Relaxed structures: Cmcm Y3Ge4(001) on Cmc21 Ge2ON2(110)

4 cells of Y3Ge4(001) on 3 of Ge2ON2(110), with [1-10] along [1-10]; the film is strained by +0.9% and −4.0% in the plane and +1.4% along its normal. The learned potential PET-MAD placed the film on the substrate, for up to three pairs of terminations. DFT then relaxed up to 6 Å on each side of the interface, with the rest of the substrate held and the rest of the film rigid, and the same atoms of each slab alone.

The interface (80 Ge, 48 N, 24 O and 24 Y atoms), relaxed in r2SCAN+rVV10:
176
Lattice="0 5.4668 0 -15.3273 0 0 0 0 46.08" pbc="T T F"
N -14.592 2.428 6.75
N -9.483 2.428 6.75
N -4.374 2.428 6.75
Ge -12.966 2.766 7.177
Ge -7.857 2.766 7.177
Ge -2.748 2.766 7.177
O -12.248 4.341 7.187
O -7.139 4.341 7.187
O -2.03 4.341 7.187
N -11.974 1.556 8.024
N -6.865 1.556 8.024
N -1.756 1.556 8.024
Ge -15.279 1.735 8.255
Ge -10.17 1.735 8.255
Ge -5.061 1.735 8.255
Ge -12.754 5.447 8.501
Ge -7.645 5.447 8.501
Ge -2.536 5.447 8.501
N -14.547 0.107 8.758
N -9.438 0.107 8.758
N -4.329 0.107 8.758
O -14.951 2.779 9.671
O -9.842 2.779 9.671
O -4.733 2.779 9.671
Ge -15.309 4.463 10.008
Ge -10.199 4.463 10.008
Ge -5.09 4.463 10.008
N -11.994 4.806 10.028
N -6.885 4.806 10.028
N -1.776 4.806 10.028
N -14.55 4.809 11.638
N -9.441 4.809 11.638
N -4.332 4.809 11.638
Ge -12.757 5.132 11.664
Ge -7.648 5.132 11.664
Ge -2.538 5.132 11.664
O -12.311 1.32 12.069
O -7.202 1.32 12.069
O -2.093 1.32 12.069
N -11.995 4.025 12.908
N -6.886 4.025 12.908
N -1.777 4.025 12.908
Ge -15.311 4.192 13.185
Ge -10.202 4.192 13.185
Ge -5.093 4.192 13.185
Ge -12.757 2.423 13.368
Ge -7.648 2.423 13.368
Ge -2.538 2.423 13.368
N -14.55 2.591 13.645
N -9.441 2.591 13.645
N -4.332 2.591 13.645
O -14.866 5.295 14.483
O -9.757 5.295 14.483
O -4.647 5.295 14.483
Ge -15.311 1.484 14.889
Ge -10.202 1.484 14.889
Ge -5.093 1.484 14.889
N -11.995 1.806 14.915
N -6.886 1.806 14.915
N -1.777 1.806 14.915
N -14.55 1.789 16.527
N -9.441 1.789 16.527
N -4.332 1.789 16.527
Ge -12.757 2.111 16.553
Ge -7.648 2.111 16.553
Ge -2.538 2.111 16.553
O -12.311 3.766 16.958
O -7.202 3.766 16.958
O -2.093 3.766 16.958
N -11.995 1.004 17.797
N -6.886 1.004 17.797
N -1.777 1.004 17.797
Ge -15.311 1.171 18.074
Ge -10.202 1.171 18.074
Ge -5.093 1.171 18.074
Ge -12.757 4.87 18.257
Ge -7.648 4.87 18.257
Ge -2.538 4.87 18.257
N -14.55 5.037 18.534
N -9.441 5.037 18.534
N -4.332 5.037 18.534
O -14.866 2.275 19.372
O -9.757 2.275 19.372
O -4.647 2.275 19.372
Ge -15.311 3.93 19.778
Ge -10.202 3.93 19.778
Ge -5.093 3.93 19.778
N -11.994 4.202 19.782
N -1.783 4.222 19.79
N -6.887 4.272 19.815
N -9.456 4.201 21.44
N -14.541 4.342 21.396
N -4.339 4.279 21.418
Ge -12.736 4.601 21.396
Ge -2.543 4.657 21.399
O -12.408 0.857 21.541
Ge -7.65 4.479 21.467
O -2.088 0.876 21.597
O -7.289 0.626 22.029
N -6.901 3.314 22.634
N -11.999 3.468 22.685
N -1.781 3.605 22.701
Ge -10.199 3.525 22.949
Ge -5.1 3.49 22.887
Ge -15.309 3.789 22.946
Ge -12.821 1.826 22.962
Ge -2.494 1.905 22.982
N -4.303 1.883 23.198
N -14.594 2.147 23.248
Ge -7.583 1.761 23.334
N -9.424 1.994 23.618
O -14.756 4.895 24.308
N -12.224 0.873 24.36
O -4.994 4.506 24.367
O -9.82 4.623 24.363
N -1.789 1.188 24.478
Ge -0.01 1.19 24.608
Ge -10.459 0.873 24.667
Ge -4.786 0.862 24.761
N -6.619 1.502 24.866
Y -13.221 5.246 26.095
Y -5.799 3.147 26.299
Ge -7.082 0.296 26.61
Y -2.316 1.282 26.593
Y -9.367 4.033 26.557
Ge -14.597 2.406 26.733
Ge -3.116 3.977 26.937
Ge -10.497 1.371 27.014
Ge -11.289 5.122 28.61
Ge -15.164 0.991 28.694
Y -12.447 2.536 28.75
Y -0.946 3.887 28.806
Y -4.848 5.425 28.826
Ge -3.749 2.598 28.879
Ge -7.445 3.896 28.851
Y -8.473 1.279 28.988
Ge -10.791 1.221 30.788
Ge -14.588 2.557 30.76
Ge -3.081 4.009 30.856
Ge -6.898 5.351 30.904
Y -13.448 5.335 31.028
Y -1.978 1.276 31.064
Y -5.797 2.666 31.117
Y -9.61 3.998 31.055
Ge -4.54 0.298 32.415
Ge -8.371 1.665 32.415
Ge -12.203 3.032 32.415
Ge -0.708 4.398 32.415
Y -10.936 0.709 33.79
Y -14.768 2.076 33.79
Y -3.272 3.443 33.79
Y -7.104 4.809 33.79
Ge -2.157 0.736 33.999
Ge -5.989 2.103 33.999
Ge -9.821 3.47 33.999
Ge -13.653 4.836 33.999
Y -4.33 0.739 35.976
Y -8.162 2.106 35.976
Y -11.993 3.473 35.976
Y -0.498 4.839 35.976
Ge -13.056 0.88 36.051
Ge -1.56 2.246 36.051
Ge -5.392 3.613 36.051
Ge -9.224 4.98 36.051
Ge -2.156 0.731 38.006
Ge -5.988 2.097 38.006
Ge -9.82 3.464 38.006
Ge -13.651 4.831 38.006
Y -10.936 0.752 38.257
Y -14.768 2.119 38.257
Y -3.272 3.485 38.257
Y -7.104 4.852 38.257
Ge -4.312 0.786 39.353
Ge -8.144 2.153 39.353
Ge -11.976 3.52 39.353
Ge -0.48 4.886 39.353

The strained slab of Cmcm Y3Ge4(001) alone (32 Ge and 24 Y atoms), relaxed in r2SCAN+rVV10:
56
Lattice="0 5.4668 0 -15.3273 0 0 0 0 25.92" pbc="T T F"
Ge -10.764 1.235 6.699
Y -1.92 1.293 6.678
Ge -14.596 2.602 6.699
Y -5.752 2.66 6.678
Y -9.583 4.026 6.678
Ge -3.101 3.968 6.699
Ge -6.933 5.335 6.699
Y -13.415 5.393 6.678
Ge -15.132 1.15 8.704
Ge -3.636 2.516 8.704
Ge -7.468 3.883 8.704
Ge -11.3 5.25 8.704
Y -8.578 1.261 8.788
Y -12.41 2.628 8.788
Y -0.914 3.994 8.788
Y -4.746 5.361 8.788
Ge -10.727 1.303 10.793
Ge -14.559 2.67 10.793
Ge -3.063 4.036 10.793
Ge -6.895 5.403 10.793
Y -1.932 1.336 10.987
Y -5.764 2.703 10.987
Y -9.596 4.07 10.987
Y -13.427 5.437 10.987
Ge -4.518 0.35 12.339
Ge -8.35 1.717 12.339
Ge -12.181 3.083 12.339
Ge -0.686 4.45 12.339
Y -10.914 0.761 13.714
Y -14.746 2.128 13.714
Y -3.251 3.494 13.714
Y -7.082 4.861 13.714
Ge -2.135 0.788 13.923
Ge -5.967 2.155 13.923
Ge -9.799 3.521 13.923
Ge -13.631 4.888 13.923
Y -4.308 0.791 15.9
Y -8.14 2.158 15.9
Y -11.971 3.524 15.9
Y -0.476 4.891 15.9
Ge -13.034 0.931 15.975
Ge -1.538 2.298 15.975
Ge -5.37 3.665 15.975
Ge -9.202 5.031 15.975
Ge -2.134 0.782 17.929
Ge -5.966 2.149 17.929
Ge -9.798 3.516 17.929
Ge -13.63 4.882 17.929
Y -10.914 0.804 18.181
Y -14.746 2.17 18.181
Y -3.25 3.537 18.181
Y -7.082 4.904 18.181
Ge -4.29 0.838 19.277
Ge -8.122 2.205 19.277
Ge -11.954 3.571 19.277
Ge -0.459 4.938 19.277

The interface (80 Ge, 48 N, 24 O and 24 Y atoms), relaxed in r2SCAN+rVV10:
176
Lattice="0 5.4668 0 -15.3273 0 0 0 0 46.08" pbc="T T F"
N -14.592 2.428 6.941
N -9.483 2.428 6.941
N -4.374 2.428 6.941
Ge -12.966 2.766 7.368
Ge -7.857 2.766 7.368
Ge -2.748 2.766 7.368
O -12.248 4.341 7.378
O -7.139 4.341 7.378
O -2.03 4.341 7.378
N -11.974 1.556 8.215
N -6.865 1.556 8.215
N -1.756 1.556 8.215
Ge -15.279 1.735 8.446
Ge -10.17 1.735 8.446
Ge -5.061 1.735 8.446
Ge -12.754 5.447 8.692
Ge -7.645 5.447 8.692
Ge -2.536 5.447 8.692
N -14.547 0.107 8.949
N -9.438 0.107 8.949
N -4.329 0.107 8.949
O -14.951 2.779 9.863
O -9.842 2.779 9.863
O -4.733 2.779 9.863
Ge -15.309 4.463 10.2
Ge -10.199 4.463 10.2
Ge -5.09 4.463 10.2
N -11.994 4.806 10.219
N -6.885 4.806 10.219
N -1.776 4.806 10.219
N -14.55 4.809 11.829
N -9.441 4.809 11.829
N -4.332 4.809 11.829
Ge -12.757 5.132 11.855
Ge -7.648 5.132 11.855
Ge -2.538 5.132 11.855
O -12.311 1.32 12.26
O -7.202 1.32 12.26
O -2.093 1.32 12.26
N -11.995 4.025 13.099
N -6.886 4.025 13.099
N -1.777 4.025 13.099
Ge -15.311 4.192 13.376
Ge -10.202 4.192 13.376
Ge -5.093 4.192 13.376
Ge -12.757 2.423 13.559
Ge -7.648 2.423 13.559
Ge -2.538 2.423 13.559
N -14.55 2.591 13.836
N -9.441 2.591 13.836
N -4.332 2.591 13.836
O -14.866 5.295 14.674
O -9.757 5.295 14.674
O -4.647 5.295 14.674
Ge -15.311 1.484 15.08
Ge -10.202 1.484 15.08
Ge -5.093 1.484 15.08
N -11.995 1.806 15.106
N -6.886 1.806 15.106
N -1.777 1.806 15.106
N -14.55 1.789 16.718
N -9.441 1.789 16.718
N -4.332 1.789 16.718
Ge -12.757 2.111 16.744
Ge -7.648 2.111 16.744
Ge -2.538 2.111 16.744
O -12.311 3.766 17.149
O -7.202 3.766 17.149
O -2.093 3.766 17.149
N -11.995 1.004 17.988
N -6.886 1.004 17.988
N -1.777 1.004 17.988
Ge -15.311 1.171 18.265
Ge -10.202 1.171 18.265
Ge -5.093 1.171 18.265
Ge -12.757 4.87 18.448
Ge -7.648 4.87 18.448
Ge -2.538 4.87 18.448
N -14.55 5.037 18.725
N -9.441 5.037 18.725
N -4.332 5.037 18.725
O -14.866 2.275 19.563
O -9.757 2.275 19.563
O -4.647 2.275 19.563
Ge -15.311 3.93 19.969
Ge -10.202 3.93 19.969
Ge -5.093 3.93 19.969
N -12.005 4.226 19.981
N -6.883 4.201 19.97
N -1.779 4.269 20.013
N -4.339 4.196 21.624
N -14.567 4.251 21.629
N -9.436 4.345 21.572
Ge -12.77 4.649 21.594
Ge -7.628 4.553 21.597
Ge -2.534 4.443 21.677
O -12.367 0.88 21.79
O -7.204 0.767 21.857
O -2.066 0.541 22.31
N -1.793 3.27 22.86
N -6.892 3.404 22.856
N -12.002 3.596 22.884
Ge -5.096 3.449 23.095
Ge -0.001 3.501 23.124
Ge -10.19 3.732 23.108
Ge -7.7 1.779 23.221
Ge -12.726 1.908 23.187
N -9.497 2.065 23.328
Ge -2.489 1.72 23.539
N -14.54 1.888 23.454
N -4.338 1.872 23.66
O -9.626 4.858 24.413
O -4.757 4.5 24.534
O -15.221 4.508 24.628
N -7.107 0.941 24.719
Ge -10.212 1.139 24.736
N -12 1.243 24.683
Ge -5.323 0.81 24.837
Ge -14.968 0.866 25.007
N -1.572 1.444 25.155
Y -8.261 5.154 26.371
Ge -2.204 0.291 26.626
Y -0.531 3.023 26.736
Y -4.431 3.768 26.713
Ge -9.283 2.387 26.786
Y -12.295 1.41 26.863
Ge -13.148 4.191 26.921
Ge -4.667 0.991 27.108
Ge -10.863 4.118 27.826
Ge -6.848 3.349 28.549
Ge -14.457 0.56 28.636
Ge -2.805 2.147 28.655
Y -5.659 0.848 29.729
Y -9.472 2.122 29.661
Y -1.792 4.978 29.661
Y -13.311 3.478 29.777
Ge -8.415 4.931 29.838
Ge -12.119 0.764 29.925
Ge -4.553 3.621 29.944
Ge -0.631 2.278 29.956
Y -14.381 0.797 31.925
Ge -7.779 0.916 31.924
Y -2.886 2.164 31.925
Ge -11.611 2.282 31.924
Y -6.718 3.531 31.925
Ge -0.115 3.649 31.924
Y -10.55 4.897 31.925
Ge -3.947 5.016 31.924
Ge -12.207 0.808 33.943
Ge -0.712 2.175 33.943
Ge -4.543 3.542 33.943
Ge -8.375 4.908 33.943
Y -5.66 0.782 34.153
Y -9.492 2.148 34.153
Y -13.324 3.515 34.153
Y -1.828 4.882 34.153
Ge -14.594 0.361 35.527
Ge -3.098 1.728 35.527
Ge -6.93 3.095 35.527
Ge -10.762 4.461 35.527
Y -12.034 1.294 36.9
Y -0.538 2.661 36.9
Y -4.37 4.028 36.9
Y -8.202 5.394 36.9
Ge -5.492 1.274 37.123
Ge -9.324 2.641 37.123
Ge -13.156 4.008 37.123
Ge -1.66 5.374 37.123
Y -3.339 1.231 39.146
Y -7.17 2.598 39.146
Y -11.002 3.964 39.146
Y -14.834 5.331 39.146
Ge -9.85 1.242 39.168
Ge -13.682 2.608 39.168
Ge -2.186 3.975 39.168
Ge -6.018 5.342 39.168

The strained slab of Cmcm Y3Ge4(001) alone (32 Ge and 24 Y atoms), relaxed in r2SCAN+rVV10:
56
Lattice="0 5.4668 0 -15.3273 0 0 0 0 25.92" pbc="T T F"
Ge -5.551 1.103 6.644
Ge -9.383 2.471 6.644
Ge -13.214 3.838 6.644
Ge -1.719 5.204 6.644
Y -12.081 1.18 7.173
Y -0.586 2.547 7.173
Y -4.418 3.913 7.173
Y -8.249 5.28 7.173
Ge -3.286 1.316 7.895
Ge -7.118 2.683 7.895
Ge -10.949 4.05 7.897
Ge -14.782 5.416 7.896
Y -5.647 0.819 9.813
Y -9.479 2.185 9.813
Y -13.311 3.552 9.813
Y -1.815 4.919 9.813
Ge -12.172 0.857 10.107
Ge -0.676 2.224 10.107
Ge -4.508 3.59 10.107
Ge -8.34 4.957 10.107
Y -14.356 0.852 12.045
Ge -7.754 0.97 12.045
Y -2.861 2.219 12.045
Ge -11.586 2.337 12.045
Y -6.693 3.585 12.045
Ge -0.09 3.704 12.045
Y -10.525 4.952 12.045
Ge -3.922 5.07 12.045
Ge -12.182 0.863 14.064
Ge -0.687 2.23 14.064
Ge -4.519 3.596 14.064
Ge -8.35 4.963 14.064
Y -5.635 0.836 14.274
Y -9.467 2.203 14.274
Y -13.299 3.57 14.274
Y -1.804 4.936 14.274
Ge -14.569 0.416 15.648
Ge -3.073 1.782 15.648
Ge -6.905 3.149 15.648
Ge -10.737 4.516 15.648
Y -12.009 1.349 17.021
Y -0.513 2.716 17.021
Y -4.345 4.082 17.021
Y -8.177 5.449 17.021
Ge -5.467 1.329 17.244
Ge -9.299 2.696 17.244
Ge -13.131 4.062 17.244
Ge -1.635 5.429 17.244
Ge -9.825 1.296 19.289
Y -3.314 1.286 19.267
Ge -13.657 2.663 19.289
Y -7.146 2.652 19.267
Y -10.977 4.019 19.267
Ge -2.161 4.03 19.289
Y -14.809 5.386 19.267
Ge -5.993 5.396 19.289

The interface (80 Ge, 48 N, 24 O and 24 Y atoms), relaxed in r2SCAN+rVV10:
176
Lattice="0 5.4668 0 -15.3273 0 0 0 0 46.08" pbc="T T F"
N -14.592 2.428 6.919
N -9.483 2.428 6.919
N -4.374 2.428 6.919
Ge -12.966 2.766 7.345
Ge -7.857 2.766 7.345
Ge -2.748 2.766 7.345
O -12.248 4.341 7.355
O -7.139 4.341 7.355
O -2.03 4.341 7.355
N -11.974 1.556 8.193
N -6.865 1.556 8.193
N -1.756 1.556 8.193
Ge -15.279 1.735 8.424
Ge -10.17 1.735 8.424
Ge -5.061 1.735 8.424
Ge -12.754 5.447 8.67
Ge -7.645 5.447 8.67
Ge -2.536 5.447 8.67
N -14.547 0.107 8.927
N -9.438 0.107 8.927
N -4.329 0.107 8.927
O -14.951 2.779 9.84
O -9.842 2.779 9.84
O -4.733 2.779 9.84
Ge -15.309 4.463 10.177
Ge -10.199 4.463 10.177
Ge -5.09 4.463 10.177
N -11.994 4.806 10.196
N -6.885 4.806 10.196
N -1.776 4.806 10.196
N -14.55 4.809 11.806
N -9.441 4.809 11.806
N -4.332 4.809 11.806
Ge -12.757 5.132 11.832
Ge -7.648 5.132 11.832
Ge -2.538 5.132 11.832
O -12.311 1.32 12.238
O -7.202 1.32 12.238
O -2.093 1.32 12.238
N -11.995 4.025 13.076
N -6.886 4.025 13.076
N -1.777 4.025 13.076
Ge -15.311 4.192 13.353
Ge -10.202 4.192 13.353
Ge -5.093 4.192 13.353
Ge -12.757 2.423 13.536
Ge -7.648 2.423 13.536
Ge -2.538 2.423 13.536
N -14.55 2.591 13.813
N -9.441 2.591 13.813
N -4.332 2.591 13.813
O -14.866 5.295 14.652
O -9.757 5.295 14.652
O -4.647 5.295 14.652
Ge -15.311 1.484 15.057
Ge -10.202 1.484 15.057
Ge -5.093 1.484 15.057
N -11.995 1.806 15.083
N -6.886 1.806 15.083
N -1.777 1.806 15.083
N -14.55 1.789 16.695
N -9.441 1.789 16.695
N -4.332 1.789 16.695
Ge -12.757 2.111 16.721
Ge -7.648 2.111 16.721
Ge -2.538 2.111 16.721
O -12.311 3.766 17.127
O -7.202 3.766 17.127
O -2.093 3.766 17.127
N -11.995 1.004 17.965
N -6.886 1.004 17.965
N -1.777 1.004 17.965
Ge -15.311 1.171 18.242
Ge -10.202 1.171 18.242
Ge -5.093 1.171 18.242
Ge -12.757 4.87 18.425
Ge -7.648 4.87 18.425
Ge -2.538 4.87 18.425
N -14.55 5.037 18.702
N -9.441 5.037 18.702
N -4.332 5.037 18.702
O -14.866 2.275 19.541
O -9.757 2.275 19.541
O -4.647 2.275 19.541
Ge -15.311 3.93 19.946
Ge -10.202 3.93 19.946
Ge -5.093 3.93 19.946
N -11.999 4.209 19.941
N -6.886 4.253 19.978
N -1.769 4.292 19.993
N -9.432 4.189 21.582
N -14.559 4.255 21.601
N -4.326 4.259 21.566
Ge -12.76 4.542 21.557
Ge -7.636 4.549 21.631
Ge -2.539 4.576 21.639
O -12.357 0.758 21.838
O -7.232 0.747 22.013
O -2.041 0.712 22.174
N -12.017 3.421 22.78
N -6.87 3.454 22.894
N -1.773 3.458 22.876
Ge -10.211 3.47 23.064
Ge -15.316 3.612 23.137
Ge -5.064 3.658 23.131
Ge -12.809 1.818 23.154
Ge -7.593 1.808 23.386
Ge -2.526 1.872 23.402
N -14.615 1.954 23.482
N -9.433 1.892 23.577
N -4.316 2.06 23.583
O -4.436 4.825 24.314
O -9.88 4.54 24.414
O -14.971 4.647 24.607
N -12.043 1.232 24.692
Ge -10.274 0.764 24.768
Ge -5.021 0.992 24.932
N -6.852 1.244 24.924
Ge -15.212 0.977 24.981
N -1.768 1.42 25.085
Ge -13.088 1.784 26.192
Ge -1.904 2.901 26.439
Ge -5.915 4.176 26.619
Y -3.099 0.143 26.958
Ge -9.702 0.517 27.108
Y -6.876 1.476 27.115
Y -14.612 4.297 27.235
Y -10.855 3.051 27.814
Ge -8.15 4.098 27.766
Ge -12.072 0.267 27.91
Ge -0.423 1.452 27.933
Ge -4.145 2.922 27.86
Ge -4.801 1.421 29.774
Y -5.944 4.289 29.842
Ge -1.083 0.067 29.86
Y -13.676 1.599 29.935
Ge -8.704 2.898 29.925
Y -2.121 2.92 29.928
Ge -12.577 4.178 29.892
Y -9.805 0.278 29.98
Ge -11.965 0.236 31.905
Ge -0.47 1.603 31.905
Ge -4.302 2.97 31.905
Ge -8.133 4.337 31.905
Y -3.185 0.263 32.115
Y -7.017 1.63 32.115
Y -10.848 2.997 32.115
Y -14.68 4.363 32.115
Ge -9.585 0.672 33.484
Ge -13.417 2.039 33.484
Ge -1.922 3.406 33.484
Ge -5.753 4.772 33.484
Y -0.654 1.098 34.86
Y -4.486 2.465 34.86
Y -8.318 3.832 34.86
Y -12.15 5.198 34.86
Ge -7.194 1.125 35.047
Ge -11.026 2.492 35.047
Ge -14.858 3.859 35.047
Ge -3.363 5.226 35.047
Y -9.352 1.156 37.075
Ge -2.782 1.264 37.119
Y -13.184 2.522 37.075
Ge -6.614 2.63 37.119
Y -1.688 3.889 37.075
Ge -10.446 3.997 37.119
Y -5.52 5.256 37.075
Ge -14.277 5.364 37.119
Ge -7.164 1.162 39.15
Ge -10.996 2.529 39.15
Ge -14.828 3.895 39.15
Ge -3.332 5.262 39.15
Y -0.674 1.085 39.178
Y -4.506 2.451 39.178
Y -8.338 3.818 39.178
Y -12.17 5.185 39.178

The strained slab of Cmcm Y3Ge4(001) alone (32 Ge and 24 Y atoms), relaxed in r2SCAN+rVV10:
56
Lattice="0 5.4668 0 -15.3273 0 0 0 0 25.92" pbc="T T F"
Ge -9.779 0.206 6.663
Ge -13.611 1.573 6.663
Ge -2.115 2.94 6.663
Ge -5.947 4.307 6.663
Y -3.174 0.211 7.753
Y -7.005 1.578 7.753
Y -10.837 2.945 7.753
Y -14.669 4.311 7.753
Ge -11.955 0.22 7.982
Ge -0.46 1.587 7.982
Ge -4.292 2.953 7.982
Ge -8.123 4.321 7.983
Ge -1.038 0.114 9.942
Ge -4.87 1.48 9.943
Ge -8.702 2.847 9.942
Ge -12.534 4.214 9.942
Y -9.784 0.238 10.043
Y -13.616 1.605 10.044
Y -2.121 2.972 10.043
Y -5.952 4.338 10.044
Ge -11.956 0.23 12.002
Ge -0.46 1.597 12.002
Ge -4.292 2.963 12.002
Ge -8.124 4.33 12.002
Y -3.175 0.257 12.212
Y -7.007 1.623 12.212
Y -10.839 2.99 12.212
Y -14.671 4.357 12.212
Ge -9.575 0.666 13.581
Ge -13.407 2.033 13.581
Ge -1.912 3.399 13.581
Ge -5.744 4.766 13.581
Y -0.645 1.092 14.957
Y -4.476 2.459 14.957
Y -8.308 3.825 14.957
Y -12.14 5.192 14.957
Ge -7.185 1.119 15.144
Ge -11.017 2.486 15.144
Ge -14.848 3.852 15.144
Ge -3.353 5.219 15.144
Y -9.342 1.149 17.172
Ge -2.772 1.257 17.216
Y -13.174 2.516 17.172
Ge -6.604 2.624 17.216
Y -1.678 3.883 17.172
Ge -10.436 3.991 17.216
Y -5.51 5.249 17.172
Ge -14.268 5.357 17.216
Ge -7.154 1.155 19.247
Ge -10.986 2.522 19.247
Ge -14.818 3.889 19.247
Ge -3.323 5.255 19.247
Y -0.664 1.078 19.275
Y -4.496 2.445 19.275
Y -8.328 3.812 19.275
Y -12.16 5.178 19.275
